Relaxed point defects in CsGaSi2Sb4Se12 (Cc)

Each is one defect in a periodic cell, named by the atoms that it adds and removes. Nearby atoms may have rearranged, and its site needn't be the most stable one. Unless it was free, the lattice is the bulk crystal's, which may come from another functional.

Cs in place of one Se atom (Cs5Ga4Sb16Se47Si8, charge +4, atomic moments summing to 0.6 μB), loosely relaxed in r2SCAN+rVV10:
80
Lattice="-14.7796 0 -0.0047 0 14.8135 0 -7.3746 7.4068 -10.7087" pbc="T T T"
Ga -20.2 12.877 -10.694
Cs -14.698 11.096 -10.563
Si -16.723 16.778 -10.551
Se -10.965 19.978 -9.757
Se -18.03 12.86 -9.651
Se -11.084 9.147 -9.577
Se -11.336 12.917 -9.531
Se -18.718 16.787 -9.473
Se -18.049 9.256 -9.364
Se -7.334 9.34 -9.363
Se -11.007 16.6 -9.433
Se -14.697 20.104 -9.371
Se -18.671 20.566 -9.423
Se -7.154 12.574 -9.048
Se -15.062 16.909 -8.929
Sb -7.202 6.953 -8.356
Sb -7.366 15.028 -8.371
Sb -12.537 18.489 -8.377
Sb -14.885 14.354 -8.254
Sb -14.723 7.661 -8.204
Si -11.186 14.72 -8.128
Si -18.419 7.499 -7.973
Sb -10.529 11.07 -7.875
Sb -18.661 11.239 -7.778
Sb -18.232 18.658 -7.693
Se -9.564 7.065 -7.049
Se -5.909 18.672 -6.984
Se -12.903 10.878 -6.919
Se -16.224 11.25 -6.826
Se -9.381 14.491 -6.743
Se -12.923 14.964 -6.667
Se -16.663 7.112 -6.555
Se -5.482 7.811 -6.614
Se -13.024 6.822 -6.464
Cs -9.314 18.163 -6.497
Se -5.781 14.72 -6.361
Se -16.558 14.969 -6.388
Ga -12.749 8.992 -5.478
Cs -7.196 11.357 -5.486
Ga -5.643 16.907 -5.368
Si -16.547 12.937 -5.333
Cs -14.929 3.666 -5.092
Si -9.655 6.839 -4.775
Se -10.375 9.138 -4.525
Se -3.8 12.895 -4.304
Se -3.485 16.865 -4.318
Se -11.321 5.395 -4.139
Se -10.707 12.782 -4.112
Se -3.475 5.599 -3.956
Se -7.63 6.217 -4.016
Se -4.021 9.125 -4.047
Se -11.377 16.424 -4.04
Se -14.458 9.39 -3.866
Se -14.825 12.684 -3.866
Se -7.341 2.553 -3.687
Sb -7.366 14.879 -3.028
Sb -14.683 7.027 -2.856
Sb -14.732 15.092 -2.924
Si -11.045 14.582 -2.699
Si -3.666 7.404 -2.577
Sb -7.211 8.398 -2.581
Sb -11.332 10.794 -2.498
Sb -3.391 11.11 -2.462
Sb -4.056 3.619 -2.372
Sb -10.665 3.511 -2.324
Se -5.887 11.41 -1.877
Se -1.597 3.503 -1.453
Se -13.073 3.608 -1.522
Se -9.099 11.151 -1.255
Se -12.842 14.237 -1.335
Se -9.31 14.993 -1.269
Se -5.462 7.165 -1.154
Se -1.853 7.707 -1.235
Se -5.595 15.358 -1.202
Se -1.749 14.506 -1.124
Se -9.089 7.446 -1.011
Se -12.99 7.627 -1.025
Ga -5.552 13.175 -0.295
Cs -14.746 10.938 -0.246
Si -1.762 1.711 -0.062

Cs in place of one Se atom (Cs5Ga4Sb16Se47Si8, charge -2, atomic moments summing to 0.5 μB), relaxed in r2SCAN+rVV10:
80
Lattice="-14.7796 0 -0.0047 0 14.8135 0 -7.3746 7.4068 -10.7087" pbc="T T T"
Ga -20.187 13.019 -10.656
Si -16.617 16.644 -10.697
Cs -22.103 18.442 -10.69
Cs -14.902 11.067 -10.595
Ga -13.146 20.278 -10.16
Se -11.154 9.193 -9.643
Se -11.478 12.948 -9.633
Se -18.063 12.944 -9.536
Se -10.778 20.065 -9.488
Se -14.721 16.616 -9.412
Se -10.843 16.573 -9.41
Se -18.504 16.823 -9.424
Se -18.68 20.654 -9.409
Se -18.195 9.35 -9.331
Se -7.429 9.425 -9.213
Se -7.179 12.689 -9.058
Sb -14.517 7.316 -8.705
Se -14.944 19.565 -8.646
Sb -7.274 6.98 -8.287
Sb -14.893 14.263 -8.299
Sb -7.46 15.125 -8.284
Si -11.187 14.698 -8.178
Si -18.404 7.568 -7.905
Sb -10.716 11.124 -7.905
Sb -18.755 11.301 -7.674
Sb -17.998 18.808 -7.705
Sb -11.398 18.416 -7.645
Se -13.135 10.952 -7.115
Se -5.741 18.633 -7.066
Se -16.31 11.289 -6.775
Se -9.451 14.347 -6.768
Se -12.942 7.015 -6.654
Se -12.928 14.942 -6.728
Se -9.212 7.448 -6.597
Se -5.523 7.854 -6.608
Se -8.953 18.453 -6.649
Se -16.744 7.255 -6.506
Se -16.538 15.029 -6.454
Se -5.845 14.727 -6.315
Ga -12.901 9.125 -5.545
Si -9.196 5.515 -5.371
Ga -5.596 16.947 -5.382
Cs -7.275 11.282 -5.301
Si -16.662 13.02 -5.32
Cs -14.725 3.811 -5.118
Se -10.748 9.35 -4.42
Se -3.876 12.869 -4.39
Se -3.369 17.007 -4.364
Se -11.21 5.451 -4.269
Se -3.306 5.705 -4.079
Se -11.48 16.52 -4.089
Se -3.94 9.393 -3.968
Se -10.777 12.875 -3.996
Se -7.468 5.52 -3.87
Se -14.647 9.468 -3.901
Se -14.874 12.802 -3.877
Sb -8.062 14.742 -3.682
Se -7.2 17.21 -3.593
Sb -7.451 7.975 -2.969
Sb -14.685 15.208 -2.952
Sb -14.669 7.118 -2.869
Si -3.679 7.523 -2.721
Si -10.968 14.749 -2.691
Sb -10.672 3.607 -2.486
Sb -11.536 10.859 -2.491
Sb -3.958 3.813 -2.427
Sb -3.458 10.967 -1.91
Cs -4.973 15.004 -1.935
Se -13.047 3.827 -1.556
Se -9.114 10.986 -1.452
Se -5.927 11.563 -1.523
Se -1.526 3.576 -1.429
Se -5.521 7.171 -1.394
Se -1.898 7.686 -1.275
Se -12.834 14.434 -1.329
Se -9.22 15.098 -1.307
Se -9.244 7.274 -1.211
Se -13.04 7.781 -0.979
Se -1.634 14.593 -1.049
Si -1.761 1.812 -0.001

Cs in place of one Sb atom (Cs5Ga4Sb15Se48Si8, charge -2), loosely relaxed in r2SCAN+rVV10:
80
Lattice="-14.7796 0 -0.0047 0 14.8135 0 -7.3746 7.4068 -10.7087" pbc="T T T"
Si -9.247 9.201 -10.687
Ga -20.12 12.979 -10.698
Cs -7.37 18.374 -10.668
Si -16.67 16.617 -10.557
Se -11.238 9.284 -9.589
Se -10.809 20.173 -9.643
Se -18.036 12.825 -9.517
Se -11.284 12.931 -9.522
Se -10.855 16.537 -9.503
Se -18.242 9.279 -9.358
Se -18.679 16.806 -9.433
Se -18.77 20.507 -9.384
Se -7.487 9.354 -9.218
Se -14.752 20.162 -9.173
Se -7.179 12.679 -9.15
Se -14.945 16.955 -9.038
Sb -14.851 14.44 -8.44
Sb -7.391 6.913 -8.266
Sb -14.769 7.773 -8.332
Sb -7.344 15.097 -8.293
Si -11.115 14.736 -8.13
Si -18.501 7.479 -7.999
Sb -11.51 18.465 -7.868
Sb -10.677 11.098 -7.77
Sb -18.832 11.196 -7.705
Sb -18.176 18.62 -7.653
Se -13.115 11.076 -7.01
Se -9.112 18.454 -6.883
Se -5.833 18.543 -6.884
Se -16.392 11.18 -6.722
Se -9.35 14.534 -6.692
Se -12.888 15.016 -6.74
Se -16.7 7.245 -6.631
Se -9.267 7.382 -6.558
Se -5.535 7.722 -6.608
Se -13.064 7.164 -6.515
Se -16.555 14.954 -6.489
Se -5.663 14.616 -6.416
Cs -7.407 11.588 -5.648
Cs -14.762 3.789 -5.37
Si -9.255 5.372 -5.37
Ga -12.911 9.292 -5.418
Si -16.615 12.972 -5.347
Ga -5.629 16.744 -5.29
Se -11.363 5.351 -4.401
Se -10.752 9.382 -4.328
Se -3.43 16.806 -4.304
Se -3.832 12.886 -4.212
Se -11.435 16.497 -4.095
Se -3.153 5.567 -4.04
Se -3.764 9.098 -4.013
Se -10.844 12.94 -4
Se -7.709 5.21 -3.851
Se -14.886 12.819 -3.854
Se -14.62 9.548 -3.758
Se -7.427 16.915 -3.711
Cs -7.388 8.514 -3.448
Sb -14.576 7.125 -2.885
Sb -7.417 14.477 -2.89
Sb -14.839 15.255 -2.928
Si -11.139 14.757 -2.651
Si -3.578 7.293 -2.558
Sb -10.698 3.675 -2.532
Sb -4.03 3.712 -2.465
Sb -11.477 10.937 -2.418
Sb -3.319 11.068 -2.381
Se -13.089 3.787 -1.572
Se -5.768 11.174 -1.629
Se -1.613 3.537 -1.414
Se -5.329 6.819 -1.351
Se -9.127 11.004 -1.296
Se -12.96 14.482 -1.29
Se -1.731 7.615 -1.219
Se -9.386 15.07 -1.238
Se -12.864 7.72 -1.06
Se -1.814 14.612 -1.105
Se -5.685 15.105 -1.106
Se -9.052 7.237 -0.758
Cs -7.36 3.753 -0.186
Ga -5.565 12.97 -0.024

Cs in place of one Sb atom (Cs5Ga4Sb15Se48Si8, charge -1, atomic moments summing to 0.6 μB), relaxed in r2SCAN+rVV10:
80
Lattice="-14.7796 0 -0.0047 0 14.8135 0 -7.3746 7.4068 -10.7087" pbc="T T T"
Si -9.242 9.18 -10.657
Cs -14.733 11.174 -10.703
Ga -20.152 12.981 -10.673
Si -16.661 16.627 -10.568
Se -10.821 20.196 -9.664
Se -11.202 9.249 -9.504
Se -18.069 12.829 -9.498
Se -11.295 12.941 -9.499
Se -10.893 16.55 -9.528
Se -18.666 16.824 -9.454
Se -18.221 9.291 -9.35
Se -18.729 20.542 -9.409
Se -7.472 9.333 -9.191
Se -7.231 12.661 -9.159
Se -14.756 20.211 -9.202
Se -14.945 16.988 -9.047
Sb -14.845 14.476 -8.438
Sb -7.327 6.884 -8.27
Sb -14.738 7.791 -8.284
Sb -7.37 15.086 -8.346
Si -11.124 14.757 -8.123
Si -18.46 7.488 -7.993
Sb -11.567 18.483 -7.908
Sb -10.678 11.123 -7.736
Sb -18.849 11.192 -7.691
Sb -18.166 18.643 -7.691
Se -13.115 11.073 -6.98
Se -5.846 18.541 -6.994
Se -9.156 18.393 -6.913
Se -16.404 11.191 -6.724
Se -9.349 14.56 -6.7
Se -12.886 15.054 -6.727
Se -16.677 7.247 -6.604
Se -5.5 7.703 -6.604
Se -13.034 7.138 -6.484
Se -5.656 14.603 -6.499
Se -16.549 14.976 -6.487
Se -9.146 7.301 -6.448
Cs -7.399 11.601 -5.591
Cs -14.752 3.792 -5.371
Si -9.228 5.262 -5.368
Ga -12.897 9.273 -5.397
Si -16.616 12.988 -5.355
Ga -5.578 16.74 -5.42
Se -11.261 5.359 -4.304
Se -10.73 9.383 -4.33
Se -3.459 16.815 -4.321
Se -3.843 12.908 -4.233
Se -11.453 16.505 -4.065
Se -3.137 5.555 -4.038
Se -3.806 9.095 -3.995
Se -10.818 12.941 -4.007
Se -7.546 16.893 -4.015
Se -7.59 4.949 -3.853
Se -14.896 12.825 -3.854
Se -14.629 9.54 -3.764
Cs -7.392 8.503 -3.433
Sb -14.579 7.126 -2.88
Sb -14.841 15.258 -2.927
Sb -7.421 14.566 -2.849
Si -11.16 14.74 -2.653
Si -3.571 7.283 -2.563
Sb -4.06 3.723 -2.459
Sb -10.741 3.622 -2.43
Sb -11.473 10.938 -2.43
Sb -3.346 11.097 -2.404
Se -5.809 11.298 -1.691
Se -13.134 3.787 -1.552
Se -1.65 3.515 -1.403
Se -5.337 6.75 -1.378
Se -9.118 10.998 -1.322
Se -12.972 14.453 -1.288
Se -1.74 7.6 -1.212
Se -9.404 15.079 -1.229
Se -12.87 7.715 -1.054
Se -1.804 14.6 -1.093
Se -5.702 15.251 -1.09
Se -9.049 7.225 -0.732
Cs -14.784 10.948 -0.017
Ga -5.574 13.062 -0.04

Ga in place of one Se atom (Cs4Ga5Sb16Se47Si8, charge +1), loosely relaxed in r2SCAN+rVV10:
80
Lattice="-14.7796 0 -0.0047 0 14.8135 0 -7.3746 7.4068 -10.7087" pbc="T T T"
Ga -20.354 12.954 -10.691
Si -16.567 16.709 -10.695
Cs -22.01 18.377 -10.656
Cs -14.924 11.198 -10.588
Se -11.393 9.267 -9.83
Se -10.41 20.204 -9.674
Se -18.214 12.878 -9.573
Se -18.561 16.744 -9.572
Se -11.567 13.094 -9.508
Se -14.354 20.391 -9.516
Se -18.623 20.452 -9.467
Se -10.781 16.63 -9.385
Se -18.069 9.28 -9.348
Se -7.593 9.365 -9.18
Se -14.833 16.932 -9.204
Se -7.309 12.636 -9.045
Sb -7.406 6.906 -8.299
Sb -14.624 7.801 -8.273
Sb -14.948 14.537 -8.188
Sb -7.476 15.052 -8.203
Si -18.403 7.425 -8.049
Sb -10.851 11.105 -7.963
Si -11.2 14.837 -8.049
Sb -11.375 18.679 -7.864
Sb -18.868 11.209 -7.762
Sb -17.995 18.561 -7.782
Se -13.182 11.056 -6.959
Se -5.62 18.528 -6.873
Se -16.605 7.076 -6.685
Se -5.474 7.704 -6.716
Se -9.01 18.541 -6.719
Se -16.485 11.414 -6.646
Se -9.472 14.392 -6.637
Se -12.964 15.18 -6.628
Se -9.177 7.495 -6.485
Se -13.002 7.123 -6.412
Se -5.799 14.601 -6.281
Se -16.677 15.217 -6.321
Cs -7.512 11.106 -5.453
Ga -12.881 9.274 -5.35
Cs -14.615 3.859 -5.331
Si -9.245 5.51 -5.316
Ga -5.701 16.787 -5.255
Si -16.694 13.195 -5.245
Se -10.721 9.359 -4.291
Se -11.234 5.434 -4.178
Se -3.948 9.082 -4.204
Se -3.463 5.432 -4.055
Se -3.951 12.81 -4.13
Se -10.953 12.913 -4.01
Se -11.362 16.462 -4.015
Se -14.9 12.936 -3.875
Se -7.502 5.437 -3.839
Se -14.642 9.613 -3.737
Se -3.813 16.426 -3.677
Se -7.485 17.096 -3.694
Sb -7.599 14.529 -3.441
Sb -7.476 7.892 -2.968
Sb -14.746 7.187 -2.912
Sb -14.624 15.352 -2.897
Si -3.737 7.318 -2.772
Si -11.021 14.697 -2.581
Sb -10.753 3.591 -2.376
Sb -11.416 10.931 -2.387
Sb -3.234 10.858 -2.416
Ga -5.076 14.533 -2.358
Sb -4.149 3.745 -2.162
Se -13.19 3.766 -1.601
Se -5.581 11.104 -1.487
Se -1.669 3.638 -1.373
Se -5.543 7.146 -1.383
Se -8.966 11.025 -1.444
Se -2.012 7.668 -1.317
Se -9.162 14.884 -1.285
Se -12.856 14.484 -1.207
Se -1.708 14.67 -1.183
Se -9.151 7.279 -1.066
Se -13.108 7.713 -1.008
Ga -5.052 13.212 -0.262
Si -1.899 1.811 -0.019

Ga in place of one Se atom (Cs4Ga5Sb16Se47Si8, charge +3), loosely relaxed in r2SCAN+rVV10:
80
Lattice="-14.7796 0 -0.0047 0 14.8135 0 -7.3746 7.4068 -10.7087" pbc="T T T"
Si -9.228 9.305 -10.7
Ga -20.558 12.857 -10.686
Cs -14.687 11.104 -10.553
Se -18.71 16.77 -9.772
Se -10.527 20.486 -9.763
Se -18.326 12.752 -9.731
Se -11.246 9.515 -9.6
Se -18.676 20.435 -9.579
Se -18.044 9.164 -9.424
Se -11.314 13.461 -9.275
Se -11.019 17.099 -9.331
Se -14.952 16.857 -9.22
Se -7.553 9.274 -9.105
Se -14.152 19.94 -9.066
Se -7.49 12.705 -9.006
Sb -7.236 15.214 -8.495
Sb -7.264 6.75 -8.412
Sb -14.589 7.603 -8.187
Sb -14.785 14.454 -8.246
Si -18.416 7.349 -8.1
Si -11.236 15.311 -7.946
Sb -18.307 18.516 -7.871
Sb -11.728 19.225 -7.9
Sb -18.823 11.082 -7.843
Sb -10.728 11.33 -7.773
Se -6.014 18.417 -7.119
Se -13.145 11.062 -6.996
Se -16.403 11.263 -6.874
Se -16.648 6.985 -6.697
Se -5.468 7.563 -6.715
Se -9.223 6.643 -6.593
Se -5.676 14.568 -6.578
Se -16.692 15.027 -6.591
Se -9.295 15.163 -6.624
Se -13.022 15.408 -6.541
Se -13.017 7.053 -6.258
Si -16.695 13.04 -5.467
Ga -5.508 16.692 -5.505
Ga -12.833 9.296 -5.37
Cs -7.263 11.039 -5.429
Ga -9.185 17.274 -5.261
Cs -14.951 3.862 -5.238
Si -9.095 4.949 -5.047
Se -10.605 9.317 -4.457
Se -3.909 12.924 -4.366
Se -3.441 16.912 -4.331
Se -4.018 9.15 -4.209
Se -10.643 12.964 -4.217
Se -11.068 5.438 -3.958
Se -3.446 5.657 -3.985
Se -14.939 12.888 -3.998
Se -11.265 16.674 -3.974
Se -14.614 9.618 -3.788
Se -7.276 16.8 -3.778
Se -7.351 5.207 -3.584
Sb -14.805 15.313 -3.085
Sb -14.887 7.214 -2.905
Sb -7.492 7.739 -2.939
Sb -7.313 14.297 -2.91
Si -10.988 14.676 -2.769
Si -3.785 7.483 -2.661
Sb -11.269 10.959 -2.61
Sb -3.243 11.086 -2.64
Sb -4.095 3.698 -2.411
Sb -10.805 3.732 -1.995
Se -5.628 11.224 -1.692
Se -13.31 3.656 -1.588
Se -8.888 10.923 -1.512
Se -12.868 14.481 -1.507
Se -1.678 3.695 -1.403
Se -5.569 7.253 -1.256
Se -2.034 7.889 -1.255
Se -9.271 14.891 -1.293
Se -1.782 14.777 -1.246
Se -5.688 15.207 -1.159
Se -9.21 7.189 -1.063
Se -13.156 7.605 -1.044
Cs -14.685 11.076 -0.347
Ga -5.227 13.063 -0.245
Si -9.263 9.226 -0.028

Ga in place of one Se atom (Cs4Ga5Sb16Se47Si8, charge +5), loosely relaxed in r2SCAN+rVV10:
80
Lattice="-14.7796 0 -0.0047 0 14.8135 0 -7.3746 7.4068 -10.7087" pbc="T T T"
Si -9.458 9.194 -10.707
Si -16.477 16.736 -10.693
Cs -14.991 11.18 -10.58
Cs -21.955 18.304 -10.529
Ga -12.653 20.057 -10.352
Se -11.548 9.269 -9.834
Se -18.243 12.821 -9.761
Se -18.521 16.779 -9.662
Se -11.487 13.078 -9.608
Se -14.748 20.544 -9.51
Se -18.777 20.457 -9.377
Se -7.68 9.173 -9.285
Se -18.231 9.254 -9.339
Se -10.687 16.666 -9.335
Se -10.588 20.239 -9.295
Se -14.749 17.031 -9.229
Se -7.311 12.474 -9.111
Sb -14.779 14.588 -8.379
Sb -7.393 14.886 -8.285
Sb -7.43 6.784 -8.154
Sb -14.717 7.952 -8.12
Si -11.105 14.785 -8.119
Si -18.5 7.445 -7.976
Sb -10.828 11.111 -8.007
Sb -18.869 11.29 -7.829
Sb -18.136 18.518 -7.754
Sb -11.368 18.453 -7.569
Se -13.116 11.169 -6.929
Se -16.384 11.384 -6.862
Se -5.81 18.333 -6.936
Se -9.394 14.3 -6.702
Se -12.865 15.127 -6.715
Se -16.704 7.146 -6.608
Se -5.549 7.693 -6.605
Se -16.56 15.212 -6.537
Se -9.014 18.382 -6.504
Se -13.061 7.209 -6.338
Se -9.191 7.369 -6.34
Se -5.78 14.329 -6.328
Cs -7.454 10.884 -5.616
Si -16.405 13.195 -5.52
Cs -14.813 4.044 -5.417
Ga -5.899 16.499 -5.395
Ga -12.857 9.389 -5.329
Si -9.25 5.398 -5.164
Se -10.676 9.388 -4.301
Se -3.623 12.912 -4.268
Se -3.951 9.312 -4.199
Se -11.289 5.453 -4.127
Se -14.639 13.057 -4.072
Se -3.759 16.947 -4.12
Se -3.403 5.617 -3.99
Se -11.651 16.394 -3.955
Se -10.611 13.065 -3.92
Se -7.548 5.238 -3.653
Se -14.555 9.819 -3.662
Se -7.593 16.588 -3.653
Sb -7.978 14.141 -3.129
Sb -14.389 15.485 -3.124
Sb -7.52 7.765 -2.993
Ga -3.278 14.933 -3.03
Sb -14.79 7.368 -2.948
Si -3.78 7.524 -2.779
Sb -11.249 10.928 -2.37
Si -11.17 14.736 -2.433
Sb -10.936 3.617 -2.33
Sb -3.005 10.871 -2.347
Sb -4.191 3.974 -2.14
Se -13.391 3.774 -1.705
Se -5.441 11.386 -1.615
Se -8.779 10.951 -1.546
Se -1.75 3.572 -1.389
Se -5.541 7.263 -1.372
Se -2.063 7.987 -1.34
Se -13.039 14.392 -1.206
Se -1.861 14.6 -1.204
Se -9.379 14.997 -1.096
Se -9.132 7.283 -1.013
Se -13.118 7.704 -1.046
Ga -13.058 5.516 -0.069

Ga in place of one Se atom (Cs4Ga5Sb16Se47Si8, charge -1), relaxed in r2SCAN+rVV10:
80
Lattice="-14.7796 0 -0.0047 0 14.8135 0 -7.3746 7.4068 -10.7087" pbc="T T T"
Si -9.365 9.088 -10.685
Cs -14.88 11.201 -10.66
Si -16.538 16.747 -10.687
Ga -12.449 20.657 -10.702
Se -18.238 12.83 -9.671
Se -18.558 16.803 -9.628
Se -11.323 9.124 -9.478
Se -11.369 13.031 -9.49
Se -10.432 20.143 -9.452
Se -18.658 20.532 -9.496
Se -18.164 9.286 -9.375
Se -7.569 9.213 -9.27
Se -10.774 16.623 -9.317
Se -14.432 20.322 -9.341
Se -14.803 16.952 -9.205
Se -7.367 12.519 -9.117
Sb -14.794 14.485 -8.351
Sb -7.461 14.976 -8.357
Sb -14.684 7.819 -8.265
Sb -7.406 6.813 -8.235
Si -18.439 7.459 -8.032
Si -11.116 14.778 -8.026
Sb -10.728 11.115 -7.813
Sb -18.846 11.231 -7.771
Sb -18.155 18.622 -7.783
Sb -11.408 18.582 -7.705
Se -5.856 18.453 -7.163
Se -13.112 11.094 -6.917
Se -16.393 11.344 -6.827
Se -16.644 7.151 -6.658
Se -5.497 7.691 -6.678
Se -12.923 15.092 -6.657
Se -9.36 14.442 -6.621
Se -5.689 14.512 -6.568
Se -16.593 15.085 -6.56
Se -9.077 18.448 -6.506
Se -13.069 7.162 -6.376
Se -9.143 7.45 -6.396
Ga -5.586 16.679 -5.545
Si -16.634 13.108 -5.398
Cs -14.872 3.923 -5.308
Ga -12.896 9.3 -5.317
Cs -7.392 11.21 -5.314
Si -9.25 5.487 -5.203
Se -3.434 16.837 -4.475
Se -10.715 9.374 -4.277
Se -3.842 12.976 -4.267
Se -4.06 9.228 -4.164
Se -11.271 5.492 -4.113
Se -3.4 5.586 -4.054
Se -14.855 12.921 -3.973
Se -10.818 12.941 -4.01
Se -11.375 16.485 -4.046
Se -7.267 16.983 -3.85
Se -7.513 5.373 -3.721
Se -14.662 9.634 -3.722
Sb -14.856 7.196 -2.903
Sb -7.422 7.869 -2.945
Sb -7.254 14.549 -2.936
Sb -14.783 15.301 -2.916
Si -3.734 7.356 -2.823
Si -11.041 14.732 -2.621
Sb -3.244 11.071 -2.535
Sb -10.846 3.603 -2.357
Sb -11.375 10.975 -2.39
Sb -4.455 2.991 -2.306
Se -13.305 3.712 -1.652
Se -8.927 11.055 -1.453
Se -5.544 11.357 -1.492
Se -1.981 3.428 -1.396
Ga -4.986 15.256 -1.395
Se -5.513 7.235 -1.341
Se -2.039 7.805 -1.309
Se -12.912 14.456 -1.285
Se -1.88 14.547 -1.215
Se -9.217 15.033 -1.246
Se -9.157 7.327 -1.061
Se -13.132 7.651 -1.028
Cs -14.735 10.919 -0.059
Ga -13.036 5.473 -0.027

Ga in place of one Se atom (Cs4Ga5Sb16Se47Si8, charge -3), loosely relaxed in r2SCAN+rVV10:
80
Lattice="-14.7796 0 -0.0047 0 14.8135 0 -7.3746 7.4068 -10.7087" pbc="T T T"
Si -16.517 16.673 -10.682
Cs -14.817 11.122 -10.53
Ga -12.723 20.847 -10.543
Se -18.217 12.786 -9.684
Se -7.717 8.979 -9.6
Se -18.532 16.768 -9.63
Se -10.554 20.234 -9.486
Se -18.627 20.503 -9.54
Se -18.098 9.237 -9.429
Se -11.48 9.212 -9.404
Se -11.365 13.077 -9.43
Se -10.818 16.708 -9.278
Se -14.768 16.867 -9.221
Se -7.355 12.418 -9.137
Se -14.508 20.137 -9.008
Sb -7.444 14.919 -8.491
Sb -7.549 6.755 -8.265
Sb -14.739 7.727 -8.176
Sb -14.712 14.439 -8.249
Si -18.474 7.435 -8.076
Si -11.103 14.846 -7.985
Sb -10.68 11.126 -7.795
Sb -18.743 11.161 -7.774
Sb -18.108 18.614 -7.81
Sb -11.429 18.683 -7.657
Se -5.825 18.483 -7.251
Se -16.283 11.328 -6.874
Se -5.576 7.746 -6.8
Se -13.037 11.141 -6.796
Se -5.603 14.565 -6.751
Se -9.285 14.507 -6.658
Se -16.761 7.158 -6.598
Se -12.867 15.142 -6.554
Se -9.027 18.555 -6.578
Se -16.557 15.048 -6.529
Se -9.166 7.508 -6.358
Se -13.13 7.149 -6.246
Ga -5.567 16.705 -5.643
Cs -7.336 11.192 -5.369
Si -16.544 13.061 -5.375
Cs -14.885 3.791 -5.194
Si -9.217 5.523 -5.188
Ga -12.899 9.308 -5.24
Se -3.864 12.91 -4.476
Se -3.496 16.9 -4.471
Se -10.733 9.332 -4.177
Se -11.212 5.473 -4.07
Se -4.117 9.313 -4.077
Se -10.568 12.921 -4.058
Se -11.004 16.499 -4.117
Se -3.364 5.711 -4
Se -7.278 16.905 -4.004
Se -14.907 12.885 -3.839
Se -7.453 5.379 -3.747
Se -14.703 9.599 -3.674
Sb -6.957 14.46 -3.153
Sb -14.909 7.16 -2.859
Sb -7.402 7.87 -2.924
Sb -14.557 15.352 -2.868
Si -3.735 7.454 -2.757
Si -10.728 14.743 -2.673
Sb -3.347 11.253 -2.493
Sb -11.315 11.074 -2.391
Sb -4.63 3.065 -2.339
Sb -10.743 3.546 -2.346
Se -13.243 3.611 -1.685
Se -5.659 11.554 -1.483
Se -2.676 14.568 -1.503
Se -2.162 3.413 -1.38
Se -8.878 10.999 -1.423
Se -12.617 14.504 -1.409
Se -8.848 14.94 -1.356
Ga -5.09 15.334 -1.376
Se -5.516 7.286 -1.286
Se -2.039 7.894 -1.245
Se -9.14 7.257 -1.064
Se -13.134 7.569 -1.003
Cs -14.754 11.06 -0.186
Si -2.29 1.533 -0.131
Ga -13.015 5.365 -0.047

Ga in place of one Se atom (Cs4Ga5Sb16Se47Si8, charge +2, atomic moments summing to 0.5 μB), loosely relaxed in r2SCAN+rVV10:
80
Lattice="-14.7796 0 -0.0047 0 14.8135 0 -7.3746 7.4068 -10.7087" pbc="T T T"
Ga -20.369 12.945 -10.684
Si -16.548 16.71 -10.691
Cs -14.947 11.225 -10.577
Cs -21.989 18.362 -10.636
Se -11.446 9.285 -9.853
Se -18.215 12.878 -9.591
Se -18.551 16.743 -9.582
Se -10.449 20.22 -9.633
Se -14.436 20.458 -9.574
Se -11.572 13.104 -9.517
Se -18.646 20.446 -9.459
Se -18.086 9.287 -9.35
Se -10.762 16.618 -9.367
Se -7.622 9.319 -9.232
Se -14.813 16.949 -9.209
Se -7.331 12.601 -9.058
Sb -7.418 6.879 -8.29
Sb -14.634 7.847 -8.257
Sb -14.915 14.554 -8.206
Sb -7.47 15.011 -8.205
Si -18.421 7.431 -8.053
Sb -10.858 11.113 -7.97
Si -11.199 14.824 -8.035
Sb -18.888 11.227 -7.776
Sb -18.011 18.55 -7.781
Sb -11.383 18.639 -7.834
Se -13.176 11.073 -6.948
Se -5.642 18.477 -6.872
Se -16.62 7.081 -6.694
Se -5.495 7.702 -6.717
Se -16.487 11.419 -6.672
Se -9.011 18.537 -6.721
Se -9.465 14.362 -6.632
Se -12.957 15.178 -6.615
Se -9.17 7.48 -6.467
Se -13.007 7.138 -6.417
Se -5.81 14.518 -6.276
Se -16.652 15.225 -6.338
Cs -7.499 11.056 -5.468
Cs -14.645 3.888 -5.324
Si -9.24 5.497 -5.299
Ga -12.866 9.287 -5.348
Si -16.659 13.203 -5.28
Ga -5.727 16.703 -5.291
Se -10.699 9.368 -4.303
Se -11.243 5.443 -4.188
Se -3.954 9.122 -4.235
Se -3.465 5.459 -4.063
Se -3.897 12.85 -4.122
Se -10.899 12.928 -3.999
Se -11.408 16.473 -4.001
Se -14.862 12.96 -3.912
Se -7.508 5.395 -3.813
Se -3.777 16.525 -3.766
Se -14.629 9.651 -3.742
Se -7.519 16.95 -3.695
Sb -7.516 14.475 -3.166
Sb -7.498 7.863 -2.984
Sb -14.749 7.226 -2.919
Sb -14.636 15.371 -2.937
Si -3.757 7.354 -2.8
Si -11.071 14.709 -2.579
Sb -10.796 3.615 -2.366
Sb -3.173 10.83 -2.42
Sb -11.383 10.93 -2.39
Ga -4.552 14.583 -2.268
Sb -4.182 3.801 -2.171
Se -13.233 3.778 -1.613
Se -8.925 11.001 -1.468
Se -5.532 11.088 -1.492
Se -1.717 3.646 -1.374
Se -5.545 7.173 -1.396
Se -2.036 7.732 -1.346
Se -12.912 14.474 -1.216
Se -1.775 14.671 -1.231
Se -9.248 14.92 -1.224
Se -9.143 7.273 -1.051
Se -13.122 7.705 -0.998
Ga -5.095 13.111 -0.207
Si -1.961 1.81 -0.029
